Relaxed crystal structures

CsHgAs (P4/nmm), relaxed in r2SCAN+rVV10:
{"group": "P4/nmm", "origin": 2, "cell": {"a": 4.746, "c": 8.399}, "sites": [["Hg", "2a", 0.75, 0.25, 0], ["As", "2c", 0.25, 0.25, 0.1852], ["Cs", "2c", 0.25, 0.25, 0.655]]}

CsCdAs (P4/nmm), relaxed in r2SCAN+rVV10:
{"group": "P4/nmm", "origin": 2, "cell": {"a": 4.637, "c": 8.615}, "sites": [["Cd", "2a", 0.75, 0.25, 0], ["As", "2c", 0.25, 0.25, 0.1831], ["Cs", "2c", 0.25, 0.25, 0.6453]]}

CsCdAs (Cmcm), relaxed in r2SCAN+rVV10:
{"group": "Cmcm", "cell": {"a": 7.465, "b": 8.89, "c": 6.905}, "sites": [["Cs", "4c", 0, 0.6206, 0.25], ["Cd", "4a", 0, 0, 0], ["As", "4c", 0, 0.2044, 0.25]]}
